Relaxed structures from a DFT study of Hf(NEtMe)4 adsorbed on fluorinated wurtzite ZnO(10-10), with 11.9 F per nm²

They can include metastable forms and reference structures, such as a clean host or a free molecule. Learned potentials proposed many of the starting structures, and made any amorphous part.

A slab (C12F48H32HfN4O72Zn96), relaxed in r2SCAN+rVV10 with the first 108 atoms held:
265
Lattice="13.9097 0 0 -5.8234 14.46 0 0 0 37" pbc="T T F"
F 13.657 0.016 5
F 5.731 2.426 5
F 11.716 4.836 5
F 3.79 7.246 5
F 9.775 9.656 5
F 1.849 12.066 5
F 2.727 1.533 5.566
F 8.711 3.943 5.566
F 0.785 6.353 5.566
F 6.77 8.763 5.566
F -1.156 11.173 5.566
F 4.829 13.583 5.566
Zn 1.245 0.408 6.164
Zn 7.229 2.818 6.164
Zn -0.696 5.228 6.164
Zn 5.288 7.638 6.164
Zn -2.637 10.048 6.164
Zn 3.347 12.458 6.164
Zn 4.421 1.987 6.353
Zn 10.405 4.397 6.353
Zn 2.48 6.807 6.353
Zn 8.464 9.217 6.353
Zn 0.539 11.627 6.353
Zn 6.523 14.037 6.353
O 8.132 1.248 6.753
O 0.207 3.658 6.753
O 6.191 6.068 6.753
O -1.734 8.478 6.753
O 4.25 10.888 6.753
O -3.675 13.298 6.753
F 5.126 0.111 6.923
F 11.11 2.521 6.923
F 3.185 4.931 6.923
F 9.169 7.341 6.923
F 1.244 9.751 6.923
F 7.228 12.161 6.923
Zn 7.046 0.009 7.645
O 13.606 0.582 7.563
Zn -0.88 2.418 7.645
O 5.681 2.992 7.563
Zn 5.105 4.829 7.645
O 11.665 5.402 7.563
Zn -2.821 7.239 7.645
O 3.74 7.812 7.563
Zn 3.163 9.649 7.645
O 9.724 10.222 7.563
Zn -4.762 12.059 7.645
O 1.798 12.632 7.563
Zn 9.713 1.339 7.679
Zn 1.788 3.749 7.679
Zn 7.772 6.159 7.679
Zn -0.153 8.569 7.679
Zn 5.831 10.979 7.679
Zn -2.094 13.389 7.679
F 2.922 2.118 7.988
F 8.906 4.528 7.988
F 0.981 6.938 7.988
F 6.965 9.348 7.988
F -0.961 11.758 7.988
F 5.024 14.168 7.988
Zn 13.888 0.024 9.412
Zn 5.962 2.434 9.412
Zn 11.947 4.844 9.412
Zn 4.021 7.254 9.412
Zn 10.005 9.664 9.412
Zn 2.08 12.074 9.412
O 6.696 0.603 9.505
O 12.681 3.013 9.505
O 4.755 5.423 9.505
O 10.739 7.833 9.505
O 2.814 10.243 9.505
O 8.798 12.653 9.505
O 9.691 1.833 9.573
O 1.766 4.242 9.573
O 7.75 6.652 9.573
O -0.175 9.062 9.573
O 5.809 11.473 9.573
O -2.116 13.883 9.573
Zn 3 1.22 9.766
Zn 8.985 3.63 9.766
Zn 1.059 6.04 9.766
Zn 7.043 8.45 9.766
Zn -0.882 10.86 9.766
Zn 5.102 13.27 9.766
Zn 8.406 0.615 10.447
Zn 11.454 1.827 10.44
Zn 0.481 3.025 10.447
Zn 3.529 4.237 10.44
Zn 6.465 5.435 10.447
Zn 9.513 6.647 10.44
Zn -1.46 7.845 10.447
Zn 1.588 9.057 10.44
Zn 4.524 10.255 10.447
Zn 7.572 11.467 10.44
Zn -3.401 12.665 10.447
Zn -0.353 13.877 10.44
O 12.227 0.025 10.519
O 1.209 1.193 10.48
O 4.302 2.435 10.519
O 7.193 3.603 10.48
O 10.286 4.845 10.519
O -0.732 6.013 10.48
O 2.361 7.255 10.519
O 5.252 8.423 10.48
O 8.345 9.665 10.519
O -2.673 10.833 10.48
O 0.42 12.075 10.519
O 3.311 13.243 10.48
O 5.227 0.039 12.283
Zn 1.446 0.606 12.35
O 8.15 1.208 12.334
O 11.247 2.435 12.299
Zn 7.403 3.036 12.35
O 0.219 3.57 12.313
O 3.288 4.814 12.306
Zn -0.475 5.408 12.339
O 9.312 7.205 12.338
Zn 5.468 7.829 12.349
O -1.698 8.414 12.34
O 1.394 9.653 12.31
Zn -2.44 10.245 12.349
O 4.294 10.813 12.339
O 7.378 12.03 12.318
Zn 3.544 12.629 12.341
O -3.661 13.223 12.331
Zn 4.531 1.874 12.393
Zn 10.528 4.26 12.377
O 6.206 5.981 12.387
Zn 2.604 6.654 12.375
Zn 8.593 9.043 12.362
Zn 0.646 11.461 12.376
Zn 6.652 13.85 12.363
Zn 9.965 1.169 12.985
Zn 1.999 3.621 13.104
Zn 7.988 6.043 13.14
Zn 0.101 8.43 13.053
Zn 6.072 10.834 13.095
Zn -1.867 13.274 13.058
O 2.747 1.819 13.226
O 0.815 6.634 13.21
O 6.81 9.026 13.2
O -1.141 11.469 13.213
O 4.86 13.843 13.181
Zn 6.904 0.004 13.343
O 13.666 0.581 13.325
O 8.728 4.226 13.258
O -2.151 5.41 13.336
O 3.785 7.866 13.312
O 9.794 10.209 13.342
O 1.855 12.661 13.298
Zn 12.916 2.405 13.39
O 5.755 3.058 13.387
Zn -2.903 7.228 13.404
Zn 3.048 9.684 13.435
Zn 9.048 12.037 13.401
Zn 4.909 4.845 13.481
F 10.027 1.88 14.838
F -0.017 9.324 14.836
F 1.414 4.269 14.862
F 5.89 11.758 14.864
F -2.137 13.995 14.875
Zn 8.927 3.557 15.035
F 7.963 6.889 14.996
O 6.47 0.476 15.145
Zn 2.794 1.353 15.128
Zn 0.901 6.176 15.11
Zn 6.842 8.555 15.093
Zn -1.129 10.993 15.104
Zn 4.848 13.498 15.106
Zn 6.034 2.368 15.198
O 12.706 2.937 15.249
Zn -1.66 4.798 15.165
O 4.261 5.373 15.204
Zn 4.147 7.239 15.184
Zn -3.782 9.614 15.202
O 2.746 10.375 15.243
Zn 2.195 12.233 15.203
O 8.747 12.577 15.246
Zn -5.701 14.43 15.163
O 10.741 7.779 15.261
F 10.313 4.734 15.801
F 4.194 2.482 15.874
F 2.172 7.477 15.867
O 5.188 8.621 15.887
F 8.207 9.723 15.922
F 12.137 0.061 15.95
F 0.293 12.09 15.957
O 3.236 13.573 16.001
O 1.25 1.123 16.1
O -0.682 6.107 16.074
O -2.686 10.862 16.071
O 7.665 2.776 16.18
Zn 9.629 6.606 16.403
Zn 1.502 9.342 16.437
Zn 8.21 0.767 16.492
Zn 11.539 1.982 16.541
Zn 0.432 2.805 16.515
Zn 4.319 10.176 16.537
Zn 7.509 11.626 16.47
Zn -0.409 13.995 16.464
Zn -1.588 7.676 16.633
Zn -3.571 12.472 16.599
Zn 3.661 4.597 16.833
F 1.99 3.676 17.271
F 8.326 5.52 17.308
H 6.066 6.356 17.31
F -0.154 8.831 17.294
F 5.845 11.15 17.301
F -2.029 13.472 17.33
F 9.878 1.67 17.408
F 6.73 0.243 17.745
F 5.516 3.903 17.664
H 3.845 7.479 17.733
F 12.903 2.488 17.828
Zn 7.603 3.747 17.799
F 10.845 7.172 17.819
F 2.864 9.741 17.784
F 8.851 12.075 17.809
H 6.257 7.849 18.231
C 5.834 6.843 18.257
H 3.078 1.458 18.372
H 4.824 1.742 18.372
H 1.752 6.344 18.496
C 4.346 6.908 18.522
N 3.729 5.569 18.658
C 3.96 1.553 19.017
H 9.857 4.418 18.967
H 6.373 6.312 19.055
C 2.36 5.742 19.182
H 1.875 4.777 19.3
H 4.163 7.483 19.437
H 4.131 0.588 19.507
H 6.696 1.544 19.676
N 7.274 3.596 19.711
Hf 5.033 4.158 19.748
H 8.423 1.78 19.853
N 3.776 2.621 20.004
C 9.7 4.232 20.034
C 7.448 2.184 20.14
H 1.705 2.415 20.087
H 2.375 6.263 20.146
H 7.984 5.507 20.224
H 10.036 3.22 20.258
C 8.246 4.465 20.424
H 10.346 4.929 20.571
C 2.565 2.349 20.771
H 2.595 1.304 21.111
H 6.355 7.654 21.131
H 7.361 2.104 21.23
H 3.957 7.027 21.332
H 8.131 4.304 21.503
N 5.003 5.231 21.457
H 2.353 4.306 21.692
C 2.343 3.251 21.968
C 4.695 6.551 21.979
H 5.731 3.345 22.107
C 5.911 7.462 22.11
H 1.373 3.026 22.415
C 5.556 4.362 22.491
H 5.628 8.422 22.546
H 3.107 3.091 22.729
H 6.678 7.019 22.748
H 6.513 4.721 22.887
H 4.211 6.439 22.961
H 4.858 4.255 23.33

A slab (C12F48H32HfN4O72Zn96), relaxed in r2SCAN+rVV10 with the first 108 atoms held:
265
Lattice="13.9097 0 0 -5.8234 14.46 0 0 0 37" pbc="T T F"
F 13.657 0.016 5
F 5.731 2.426 5
F 11.716 4.836 5
F 3.79 7.246 5
F 9.775 9.656 5
F 1.849 12.066 5
F 2.727 1.533 5.566
F 8.711 3.943 5.566
F 0.785 6.353 5.566
F 6.77 8.763 5.566
F -1.156 11.173 5.566
F 4.829 13.583 5.566
Zn 1.245 0.408 6.164
Zn 7.229 2.818 6.164
Zn -0.696 5.228 6.164
Zn 5.288 7.638 6.164
Zn -2.637 10.048 6.164
Zn 3.347 12.458 6.164
Zn 4.421 1.987 6.353
Zn 10.405 4.397 6.353
Zn 2.48 6.807 6.353
Zn 8.464 9.217 6.353
Zn 0.539 11.627 6.353
Zn 6.523 14.037 6.353
O 8.132 1.248 6.753
O 0.207 3.658 6.753
O 6.191 6.068 6.753
O -1.734 8.478 6.753
O 4.25 10.888 6.753
O -3.675 13.298 6.753
F 5.126 0.111 6.923
F 11.11 2.521 6.923
F 3.185 4.931 6.923
F 9.169 7.341 6.923
F 1.244 9.751 6.923
F 7.228 12.161 6.923
Zn 7.046 0.009 7.645
O 13.606 0.582 7.563
Zn -0.88 2.418 7.645
O 5.681 2.992 7.563
Zn 5.105 4.829 7.645
O 11.665 5.402 7.563
Zn -2.821 7.239 7.645
O 3.74 7.812 7.563
Zn 3.163 9.649 7.645
O 9.724 10.222 7.563
Zn -4.762 12.059 7.645
O 1.798 12.632 7.563
Zn 9.713 1.339 7.679
Zn 1.788 3.749 7.679
Zn 7.772 6.159 7.679
Zn -0.153 8.569 7.679
Zn 5.831 10.979 7.679
Zn -2.094 13.389 7.679
F 2.922 2.118 7.988
F 8.906 4.528 7.988
F 0.981 6.938 7.988
F 6.965 9.348 7.988
F -0.961 11.758 7.988
F 5.024 14.168 7.988
Zn 13.888 0.024 9.412
Zn 5.962 2.434 9.412
Zn 11.947 4.844 9.412
Zn 4.021 7.254 9.412
Zn 10.005 9.664 9.412
Zn 2.08 12.074 9.412
O 6.696 0.603 9.505
O 12.681 3.013 9.505
O 4.755 5.423 9.505
O 10.739 7.833 9.505
O 2.814 10.243 9.505
O 8.798 12.653 9.505
O 9.691 1.833 9.573
O 1.766 4.242 9.573
O 7.75 6.652 9.573
O -0.175 9.062 9.573
O 5.809 11.473 9.573
O -2.116 13.883 9.573
Zn 3 1.22 9.766
Zn 8.985 3.63 9.766
Zn 1.059 6.04 9.766
Zn 7.043 8.45 9.766
Zn -0.882 10.86 9.766
Zn 5.102 13.27 9.766
Zn 8.406 0.615 10.447
Zn 11.454 1.827 10.44
Zn 0.481 3.025 10.447
Zn 3.529 4.237 10.44
Zn 6.465 5.435 10.447
Zn 9.513 6.647 10.44
Zn -1.46 7.845 10.447
Zn 1.588 9.057 10.44
Zn 4.524 10.255 10.447
Zn 7.572 11.467 10.44
Zn -3.401 12.665 10.447
Zn -0.353 13.877 10.44
O 12.227 0.025 10.519
O 1.209 1.193 10.48
O 4.302 2.435 10.519
O 7.193 3.603 10.48
O 10.286 4.845 10.519
O -0.732 6.013 10.48
O 2.361 7.255 10.519
O 5.252 8.423 10.48
O 8.345 9.665 10.519
O -2.673 10.833 10.48
O 0.42 12.075 10.519
O 3.311 13.243 10.48
O 5.256 0.023 12.297
O 8.136 1.164 12.302
O 11.219 2.413 12.301
Zn 7.446 3.004 12.343
O 3.328 4.801 12.327
Zn -0.519 5.419 12.349
O 6.231 6.009 12.338
O 9.322 7.246 12.312
Zn 5.485 7.837 12.348
O -1.699 8.407 12.339
O 1.395 9.631 12.315
Zn -2.449 10.225 12.343
O 4.27 10.814 12.333
O 7.339 12.089 12.287
Zn 3.551 12.655 12.346
O -3.662 13.256 12.333
Zn 1.414 0.623 12.355
Zn 4.534 1.845 12.379
O 0.217 3.571 12.384
Zn 10.528 4.251 12.38
Zn 2.6 6.633 12.364
Zn 8.571 9.056 12.378
Zn 0.664 11.449 12.367
Zn 6.65 13.926 12.396
Zn -1.849 13.22 12.99
Zn 9.926 1.209 13.07
Zn 2.005 3.63 13.12
Zn 8.027 6.023 13.056
Zn 0.082 8.439 13.082
Zn 6.064 10.866 13.059
O 8.739 4.227 13.214
O 0.812 6.631 13.193
O 6.783 9.059 13.217
O -1.128 11.434 13.185
O 4.856 13.873 13.212
O 2.736 1.814 13.27
O 5.764 3.002 13.332
O -2.194 5.455 13.33
O 3.805 7.804 13.334
O 9.776 10.254 13.309
O 1.863 12.637 13.323
Zn 6.93 -0.001 13.377
O -0.224 0.645 13.414
Zn 5.02 4.823 13.393
Zn 10.972 7.274 13.439
Zn 3.062 9.632 13.399
Zn 9.008 12.064 13.367
Zn 12.835 2.432 13.481
F 9.314 1.852 14.808
F 7.924 6.919 14.841
F -1.815 13.947 14.832
F 2.003 4.54 14.923
F -0.086 9.35 14.858
F 5.821 11.619 14.871
Zn 2.91 1.159 15.058
Zn 8.82 3.748 15.115
Zn 0.846 6.163 15.086
Zn 6.797 8.579 15.108
Zn -1.15 11.08 15.112
Zn 4.897 13.416 15.11
O 6.691 0.534 15.231
Zn 6.23 2.398 15.166
O 12.186 2.944 15.207
Zn -1.826 4.813 15.198
O 4.769 5.381 15.248
Zn 4.138 7.208 15.189
Zn -3.786 9.804 15.21
O 2.769 10.173 15.246
Zn 2.239 12.026 15.161
O 8.582 12.568 15.165
O 10.684 7.947 15.261
Zn -5.77 14.459 15.253
F 4.297 2.343 15.827
F 12.098 0.101 15.903
F 10.104 5.035 15.88
F 2.218 7.335 15.906
F 8.212 9.694 15.943
F 0.337 12.095 15.93
O -0.77 6.159 15.953
O -2.763 11.159 16.002
O 7.231 3.691 16.072
O 5.24 8.439 16.074
O 3.354 13.202 16.089
O 1.683 0.402 16.261
Zn 3.62 4.239 16.372
Zn 9.434 6.896 16.441
Zn 8.317 0.409 16.477
Zn 1.51 9.227 16.461
Zn 7.505 11.593 16.456
Zn -3.62 12.81 16.524
Zn -0.274 14.01 16.512
Zn 6.329 5.262 16.631
Zn -1.656 7.727 16.556
Zn 4.342 10.038 16.606
Zn 11.563 2.154 16.82
F 9.793 1.406 17.212
F 2.204 3.251 17.193
F 7.769 6.407 17.295
F -0.157 8.755 17.293
F 5.881 11.039 17.318
F -1.91 13.647 17.382
F -0.452 1.503 17.703
F 6.907 0.047 17.808
Zn 1.609 1.459 17.827
H -0.542 4.047 17.809
F 4.835 4.772 17.806
H -2.02 5.017 17.806
F 10.805 7.239 17.792
F 2.845 9.675 17.81
F 8.804 12.259 17.761
H 11.318 0.045 18.336
C -1.444 4.286 18.381
H 9.744 3.96 18.52
H 6.346 12.983 18.567
N 11.661 3.075 18.657
H 3.856 12.804 18.71
C 5.746 13.745 19.083
H 9.365 1.606 19.343
C 10.39 3.514 19.288
H -1.159 4.809 19.303
H -3.072 13.856 19.263
H 1.295 3.947 19.495
C 4.449 13.118 19.572
N 1.35 1.83 19.728
H -4.772 13.607 19.697
Hf 13.007 1.774 19.812
H 2.893 3.306 19.845
C 9.645 2.413 20.016
H 10.627 4.317 19.998
C 1.829 3.189 20.072
C -3.798 13.918 20.078
N 6.572 14.366 20.122
H 4.633 12.236 20.186
H 3.859 13.831 20.151
H 8.73 2.82 20.45
C 1.99 0.858 20.65
H 10.241 2.004 20.836
H 7.36 12.524 20.77
H -3.49 13.195 20.836
H 3.012 1.197 20.857
H 1.675 3.381 21.137
H -0.371 4.617 21.137
C 6.947 13.453 21.185
H 1.459 0.887 21.613
N -1.085 2.691 21.629
H 6.092 13.188 21.818
H 7.708 13.9 21.828
C -0.805 4.075 21.976
H -1.724 4.599 22.272
H 11.783 1.052 22.414
C 12.209 1.994 22.764
H -0.096 4.163 22.809
H 11.362 2.595 23.13
H 0.09 1.093 23.593
C 13.159 1.708 23.923
H -0.347 2.622 24.36
H 12.635 1.169 24.714

A slab (C12F48H32HfN4O72Zn96), relaxed in r2SCAN+rVV10 with the first 108 atoms held:
265
Lattice="13.9097 0 0 -5.8234 14.46 0 0 0 37" pbc="T T F"
F 13.657 0.016 5
F 5.731 2.426 5
F 11.716 4.836 5
F 3.79 7.246 5
F 9.775 9.656 5
F 1.849 12.066 5
F 2.727 1.533 5.566
F 8.711 3.943 5.566
F 0.785 6.353 5.566
F 6.77 8.763 5.566
F -1.156 11.173 5.566
F 4.829 13.583 5.566
Zn 1.245 0.408 6.164
Zn 7.229 2.818 6.164
Zn -0.696 5.228 6.164
Zn 5.288 7.638 6.164
Zn -2.637 10.048 6.164
Zn 3.347 12.458 6.164
Zn 4.421 1.987 6.353
Zn 10.405 4.397 6.353
Zn 2.48 6.807 6.353
Zn 8.464 9.217 6.353
Zn 0.539 11.627 6.353
Zn 6.523 14.037 6.353
O 8.132 1.248 6.753
O 0.207 3.658 6.753
O 6.191 6.068 6.753
O -1.734 8.478 6.753
O 4.25 10.888 6.753
O -3.675 13.298 6.753
F 5.126 0.111 6.923
F 11.11 2.521 6.923
F 3.185 4.931 6.923
F 9.169 7.341 6.923
F 1.244 9.751 6.923
F 7.228 12.161 6.923
Zn 7.046 0.009 7.645
O 13.606 0.582 7.563
Zn -0.88 2.418 7.645
O 5.681 2.992 7.563
Zn 5.105 4.829 7.645
O 11.665 5.402 7.563
Zn -2.821 7.239 7.645
O 3.74 7.812 7.563
Zn 3.163 9.649 7.645
O 9.724 10.222 7.563
Zn -4.762 12.059 7.645
O 1.798 12.632 7.563
Zn 9.713 1.339 7.679
Zn 1.788 3.749 7.679
Zn 7.772 6.159 7.679
Zn -0.153 8.569 7.679
Zn 5.831 10.979 7.679
Zn -2.094 13.389 7.679
F 2.922 2.118 7.988
F 8.906 4.528 7.988
F 0.981 6.938 7.988
F 6.965 9.348 7.988
F -0.961 11.758 7.988
F 5.024 14.168 7.988
Zn 13.888 0.024 9.412
Zn 5.962 2.434 9.412
Zn 11.947 4.844 9.412
Zn 4.021 7.254 9.412
Zn 10.005 9.664 9.412
Zn 2.08 12.074 9.412
O 6.696 0.603 9.505
O 12.681 3.013 9.505
O 4.755 5.423 9.505
O 10.739 7.833 9.505
O 2.814 10.243 9.505
O 8.798 12.653 9.505
O 9.691 1.833 9.573
O 1.766 4.242 9.573
O 7.75 6.652 9.573
O -0.175 9.062 9.573
O 5.809 11.473 9.573
O -2.116 13.883 9.573
Zn 3 1.22 9.766
Zn 8.985 3.63 9.766
Zn 1.059 6.04 9.766
Zn 7.043 8.45 9.766
Zn -0.882 10.86 9.766
Zn 5.102 13.27 9.766
Zn 8.406 0.615 10.447
Zn 11.454 1.827 10.44
Zn 0.481 3.025 10.447
Zn 3.529 4.237 10.44
Zn 6.465 5.435 10.447
Zn 9.513 6.647 10.44
Zn -1.46 7.845 10.447
Zn 1.588 9.057 10.44
Zn 4.524 10.255 10.447
Zn 7.572 11.467 10.44
Zn -3.401 12.665 10.447
Zn -0.353 13.877 10.44
O 12.227 0.025 10.519
O 1.209 1.193 10.48
O 4.302 2.435 10.519
O 7.193 3.603 10.48
O 10.286 4.845 10.519
O -0.732 6.013 10.48
O 2.361 7.255 10.519
O 5.252 8.423 10.48
O 8.345 9.665 10.519
O -2.673 10.833 10.48
O 0.42 12.075 10.519
O 3.311 13.243 10.48
O 5.275 0.017 12.308
Zn 1.438 0.604 12.349
O 8.177 1.177 12.336
O 11.261 2.39 12.319
Zn 7.422 2.993 12.342
O 0.219 3.579 12.33
O 3.288 4.857 12.286
Zn -0.5 5.421 12.344
O 6.21 6.023 12.336
O 9.31 7.256 12.297
O -1.717 8.395 12.315
O 1.348 9.636 12.302
Zn -2.418 10.23 12.339
O 7.365 12.028 12.339
Zn 3.529 12.648 12.349
O -3.643 13.232 12.342
Zn 4.526 1.826 12.377
Zn 10.534 4.21 12.364
Zn 2.596 6.695 12.395
Zn 5.468 7.853 12.35
Zn 8.585 9.079 12.377
O 4.275 10.806 12.379
Zn 0.67 11.478 12.378
Zn 6.641 13.863 12.367
Zn 8.027 5.989 12.981
Zn -1.843 13.254 13.048
Zn 9.953 1.196 13.094
Zn 2.014 3.633 13.055
Zn 0.064 8.443 13.108
O 2.739 1.827 13.213
O 8.743 4.203 13.182
O 0.802 6.636 13.207
Zn 6.049 10.864 13.15
O -1.125 11.459 13.204
O 4.86 13.845 13.221
O 13.672 0.567 13.343
O 5.734 3.026 13.301
O 11.724 5.401 13.326
O 6.788 9.047 13.262
O -4.095 10.233 13.333
O 1.851 12.692 13.32
Zn 6.929 0.047 13.426
Zn 12.93 2.396 13.404
Zn 4.959 4.831 13.358
Zn 10.98 7.227 13.387
O 3.825 7.868 13.392
Zn -4.853 12.049 13.409
Zn 2.984 9.659 13.455
F 8.097 6.714 14.824
F -1.946 14.156 14.829
F 9.77 2.116 14.862
F 1.73 4.335 14.877
F -0.499 9.107 14.874
Zn 6.985 8.377 15.04
F 6.002 11.698 15.013
Zn 2.752 1.358 15.105
Zn 8.731 3.86 15.108
Zn 0.839 6.145 15.099
Zn -1.05 11.012 15.103
Zn 4.875 13.371 15.114
O 6.644 0.733 15.236
Zn 6.085 2.588 15.201
O 12.632 2.941 15.249
Zn -1.815 4.793 15.167
O 4.519 5.308 15.161
Zn 4.085 7.205 15.228
O -3.125 7.774 15.243
Zn -3.615 9.627 15.162
O 2.356 10.197 15.17
Zn 2.202 12.061 15.194
Zn -5.734 14.422 15.201
O 8.776 12.585 15.269
F 2.209 7.325 15.799
F 8.36 9.563 15.813
F 0.231 12.314 15.848
F 12.076 0.087 15.915
F 10.201 4.878 15.948
F 4.182 2.449 15.959
O 7.115 3.937 15.996
O 3.25 13.397 15.98
O 1.195 1.204 16.069
O -0.694 5.958 16.098
O -2.632 10.937 16.066
O 5.735 7.599 16.197
Zn 7.659 11.416 16.431
Zn -0.446 14.172 16.427
Zn 8.204 0.531 16.542
Zn 11.393 1.99 16.472
Zn 3.491 4.356 16.49
Zn 6.272 5.591 16.49
Zn 9.633 6.809 16.528
Zn -1.483 7.653 16.512
Zn 0.317 2.818 16.596
Zn -3.548 12.498 16.636
Zn 1.709 9.396 16.77
H 3.844 11.071 17.187
F 9.722 1.525 17.297
F 1.873 3.799 17.33
F 0.059 8.539 17.301
F -2.105 13.655 17.283
F 7.972 6.477 17.372
F 6.352 10.338 17.364
F 3.527 8.507 17.636
F 6.721 0.155 17.78
F 12.739 2.437 17.809
F 4.804 5.09 17.768
F -2.918 7.319 17.821
Zn 5.641 8.535 17.834
F 8.888 12.005 17.825
H -0.644 10.81 17.949
C 3.454 11.228 18.193
H 1.197 12.439 18.31
H 0.943 6.138 18.365
H 2.707 6.29 18.389
N 2.148 10.563 18.418
H 3.393 12.301 18.381
H 4.26 10.861 18.869
C 1.152 11.54 18.93
C 1.815 6.259 19.02
C -0.268 11.02 18.952
H 7.032 6.439 19.403
H -0.917 11.779 19.393
H -0.363 10.102 19.533
H 1.896 5.366 19.649
H 4.516 6.522 19.683
H -0.382 7.617 19.676
N 5.213 8.506 19.724
Hf 3 9.009 19.673
N 1.705 7.485 19.799
H 1.442 11.848 19.942
H 6.012 10.415 20.156
C 5.185 7.132 20.3
C 6.532 6.433 20.375
C 0.4 7.612 20.448
H 7.135 9.094 20.453
C 6.085 9.39 20.52
H 6.386 5.392 20.666
H 3.707 11.855 20.808
H 0.349 8.587 20.947
H 0.006 5.542 20.975
H 7.195 6.898 21.105
H 4.746 7.193 21.309
C 0.102 6.513 21.461
N 2.967 9.991 21.459
H 5.782 9.374 21.572
C 3.448 11.334 21.73
H -0.841 6.721 21.97
H 0.892 6.439 22.212
H 2.678 11.933 22.236
H 2.033 8.377 22.396
H 4.341 11.345 22.367
C 2.439 9.354 22.667
H 1.598 9.951 23.056
H 4.311 8.563 23.425
C 3.464 9.154 23.78
H 3.844 10.101 24.163
H 3.007 8.62 24.615
